Relaxed structures: Fm-3m TiN(100) on R-3m TlBiTe2(10-14)

9 cells of TiN(100) on 2 of TlBiTe2(10-14), with [01-1] along [1-210]; the film is strained by +4.6% and +0.9% in the plane and −0.9% along its normal. The learned potential PET-MAD placed the film on the substrate, for up to three pairs of terminations. DFT then relaxed up to 6 Å on each side of the interface, with the rest of the substrate held and the rest of the film rigid, and the same atoms of each slab alone.

The interface (14 Bi, 54 N, 28 Te, 54 Ti and 14 Tl atoms), relaxed in r2SCAN+rVV10:
164
Lattice="9.063 0 0 0 9.3948 0 0 0 48" pbc="T T F"
Tl 4.528 5.733 7.451
Tl 9.06 5.733 7.451
Te 2.26 8.278 7.468
Te 6.792 8.278 7.468
Te 2.261 3.242 7.673
Te 6.793 3.242 7.673
Bi 4.526 0.942 7.778
Bi 9.057 0.942 7.778
Te 4.528 1.076 10.728
Te 9.06 1.076 10.728
Bi 2.262 3.339 10.719
Bi 6.793 3.339 10.719
Tl 2.265 7.952 10.757
Tl 6.796 7.952 10.757
Te 4.529 5.478 10.867
Te 9.06 5.478 10.867
Te 2.266 3.151 13.965
Te 6.797 3.151 13.965
Tl 0 0.652 14.066
Tl 4.532 0.652 14.066
Bi 0 5.349 14.066
Bi 4.532 5.349 14.066
Te 2.266 7.547 14.167
Te 6.797 7.547 14.167
Te 0 5.337 17.224
Te 4.532 5.337 17.224
Tl 2.266 2.838 17.325
Tl 6.797 2.838 17.325
Bi 2.266 7.535 17.325
Bi 6.797 7.535 17.325
Te 0 0.338 17.426
Te 4.532 0.338 17.426
Te 2.266 7.523 20.484
Te 6.797 7.523 20.484
Bi 0 0.326 20.585
Bi 4.532 0.326 20.585
Tl 0 5.023 20.585
Tl 4.532 5.023 20.585
Te 2.266 2.524 20.686
Te 6.797 2.524 20.686
Te -0.001 0.331 23.754
Te 4.531 4.702 23.801
Te 4.531 0.348 23.893
Bi 2.309 2.552 23.853
Bi 6.753 2.552 23.853
Te -0.001 4.76 23.885
Tl 2.31 7.227 23.879
Tl 6.752 7.227 23.878
Bi 9.061 4.863 26.835
Te 2.195 2.538 27.004
Te 6.865 2.54 27.005
Tl 9.061 9.271 27.01
Tl 4.53 0.039 27.099
Bi 4.528 4.459 27.266
Te 2.253 6.884 27.259
Te 6.807 6.885 27.258
N 9.059 5.183 30.102
N 3.023 2.065 30.207
N 6.033 2.064 30.207
N 9.059 2.066 30.17
Ti 1.525 3.616 30.233
Ti 7.533 3.616 30.233
Ti 4.528 3.69 30.223
N 3.009 5.206 30.202
N 6.047 5.206 30.202
Ti 1.552 6.776 30.173
Ti 7.505 6.775 30.172
N 3.029 8.381 30.196
N 6.027 8.381 30.195
N 9.059 8.371 30.152
Ti 1.517 0.523 30.281
Ti 4.528 0.523 30.301
Ti 7.539 0.523 30.281
Ti 4.528 6.791 30.26
N 1.507 0.514 32.229
N 4.528 0.511 32.247
N 7.549 0.514 32.229
N 1.5 3.651 32.215
N 4.528 3.656 32.236
N 7.557 3.651 32.215
Ti 9.06 5.24 32.236
N 1.508 6.768 32.207
N 4.528 6.779 32.221
N 7.548 6.768 32.207
Ti 3.023 2.113 32.289
Ti 6.034 2.114 32.289
Ti 9.06 2.094 32.275
Ti 3.008 5.195 32.266
Ti 6.049 5.195 32.266
Ti 2.985 8.318 32.276
Ti 6.072 8.319 32.276
Ti 9.06 8.303 32.256
Ti 1.513 0.509 34.328
Ti 4.528 0.517 34.337
Ti 7.544 0.508 34.328
Ti 1.51 3.639 34.327
Ti 4.528 3.644 34.343
Ti 7.547 3.639 34.327
N 9.059 5.207 34.339
Ti 1.509 6.777 34.323
Ti 4.528 6.785 34.325
Ti 7.548 6.777 34.323
N 9.059 8.338 34.345
N 3.017 2.078 34.361
N 6.039 2.078 34.361
N 9.06 2.075 34.352
N 3.016 5.213 34.355
N 6.04 5.213 34.355
N 3.018 8.341 34.354
N 6.038 8.341 34.354
N 1.509 0.51 36.4
N 4.53 0.51 36.4
N 7.551 0.51 36.4
Ti 3.016 2.076 36.423
Ti 6.037 2.076 36.423
Ti 9.058 2.076 36.423
N 1.509 3.641 36.4
N 4.53 3.641 36.4
N 7.551 3.641 36.4
Ti 3.016 5.208 36.423
Ti 6.037 5.208 36.423
Ti 9.058 5.208 36.423
N 1.509 6.773 36.4
N 4.53 6.773 36.4
N 7.551 6.773 36.4
Ti 3.016 8.339 36.423
Ti 6.037 8.339 36.423
Ti 9.058 8.339 36.423
Ti 1.507 0.509 38.488
Ti 4.528 0.509 38.488
Ti 7.549 0.509 38.488
N 3.019 2.075 38.508
N 6.04 2.075 38.508
N 9.061 2.075 38.508
Ti 1.507 3.64 38.488
Ti 4.528 3.64 38.488
Ti 7.549 3.64 38.488
N 3.019 5.207 38.508
N 6.04 5.207 38.508
N 9.061 5.207 38.508
Ti 1.507 6.772 38.488
Ti 4.528 6.772 38.488
Ti 7.549 6.772 38.488
N 3.019 8.338 38.508
N 6.04 8.338 38.508
N 9.061 8.338 38.508
Ti 3.019 2.074 40.462
Ti 6.04 2.074 40.462
Ti 9.061 2.074 40.462
Ti 3.019 5.206 40.462
Ti 6.04 5.206 40.462
Ti 9.061 5.206 40.462
Ti 3.019 8.337 40.462
Ti 6.04 8.337 40.462
Ti 9.061 8.337 40.462
N 1.511 0.51 40.617
N 4.532 0.51 40.617
N 7.553 0.51 40.617
N 1.511 3.642 40.617
N 4.532 3.642 40.617
N 7.553 3.642 40.617
N 1.511 6.774 40.617
N 4.532 6.774 40.617
N 7.553 6.774 40.617

The strained slab of Fm-3m TiN(100) alone (54 N and 54 Ti atoms), relaxed in r2SCAN+rVV10:
108
Lattice="9.063 0 0 0 9.3948 0 0 0 24" pbc="T T F"
N 3.008 1.577 6.772
N 6.029 1.577 6.772
N 9.05 1.577 6.772
N 3.008 4.709 6.772
N 6.029 4.709 6.772
N 9.05 4.709 6.772
N 3.008 7.84 6.772
N 6.029 7.84 6.772
N 9.05 7.841 6.772
Ti 1.498 0.011 6.921
Ti 4.518 0.011 6.921
Ti 7.539 0.011 6.921
Ti 1.497 3.143 6.921
Ti 4.518 3.143 6.921
Ti 7.539 3.143 6.921
Ti 1.498 6.274 6.921
Ti 4.518 6.274 6.921
Ti 7.539 6.274 6.921
N 1.497 0.011 8.865
N 4.518 0.011 8.865
N 7.54 0.012 8.865
Ti 3.008 1.577 8.92
Ti 6.029 1.577 8.92
Ti 9.05 1.577 8.92
N 1.497 3.143 8.865
N 4.519 3.143 8.865
N 7.54 3.143 8.865
Ti 3.007 4.709 8.92
Ti 6.029 4.709 8.92
Ti 9.05 4.709 8.92
N 1.498 6.275 8.865
N 4.519 6.275 8.865
N 7.539 6.275 8.865
Ti 3.008 7.841 8.92
Ti 6.03 7.841 8.92
Ti 9.05 7.84 8.92
Ti 1.498 0.011 10.959
Ti 4.519 0.012 10.959
Ti 7.54 0.012 10.959
N 3.008 1.577 10.989
N 6.029 1.577 10.989
N 9.05 1.577 10.989
Ti 1.498 3.143 10.959
Ti 4.519 3.143 10.959
Ti 7.54 3.143 10.959
N 3.008 4.709 10.989
N 6.029 4.709 10.989
N 9.05 4.709 10.989
Ti 1.498 6.275 10.959
Ti 4.519 6.275 10.959
Ti 7.54 6.275 10.959
N 3.008 7.841 10.989
N 6.029 7.841 10.989
N 9.05 7.841 10.989
N 1.499 0.011 13.034
N 4.52 0.011 13.034
N 7.541 0.011 13.034
N 1.499 3.143 13.034
N 4.52 3.143 13.034
N 7.541 3.143 13.034
N 1.499 6.274 13.034
N 4.52 6.274 13.034
N 7.541 6.274 13.034
Ti 3.007 1.578 13.057
Ti 6.028 1.578 13.057
Ti 9.049 1.578 13.057
Ti 3.007 4.709 13.057
Ti 6.028 4.709 13.057
Ti 9.049 4.709 13.057
Ti 3.007 7.841 13.057
Ti 6.028 7.841 13.057
Ti 9.049 7.841 13.057
Ti 1.498 0.01 15.122
Ti 4.519 0.01 15.122
Ti 7.54 0.01 15.122
N 3.01 1.576 15.142
N 6.031 1.576 15.142
N 9.052 1.576 15.142
Ti 1.498 3.142 15.122
Ti 4.519 3.142 15.122
Ti 7.54 3.142 15.122
N 3.01 4.708 15.142
N 6.031 4.708 15.142
N 9.052 4.708 15.142
Ti 1.498 6.273 15.122
Ti 4.519 6.273 15.122
Ti 7.54 6.273 15.122
N 3.01 7.84 15.142
N 6.031 7.84 15.142
N 9.052 7.84 15.142
Ti 3.01 1.575 17.096
Ti 6.031 1.575 17.096
Ti 9.052 1.575 17.096
Ti 3.01 4.707 17.096
Ti 6.031 4.707 17.096
Ti 9.052 4.707 17.096
Ti 3.01 7.839 17.096
Ti 6.031 7.839 17.096
Ti 9.052 7.839 17.096
N 1.501 0.012 17.251
N 4.522 0.012 17.251
N 7.543 0.012 17.251
N 1.501 3.144 17.251
N 4.522 3.144 17.251
N 7.543 3.144 17.251
N 1.501 6.275 17.251
N 4.522 6.275 17.251
N 7.543 6.275 17.251
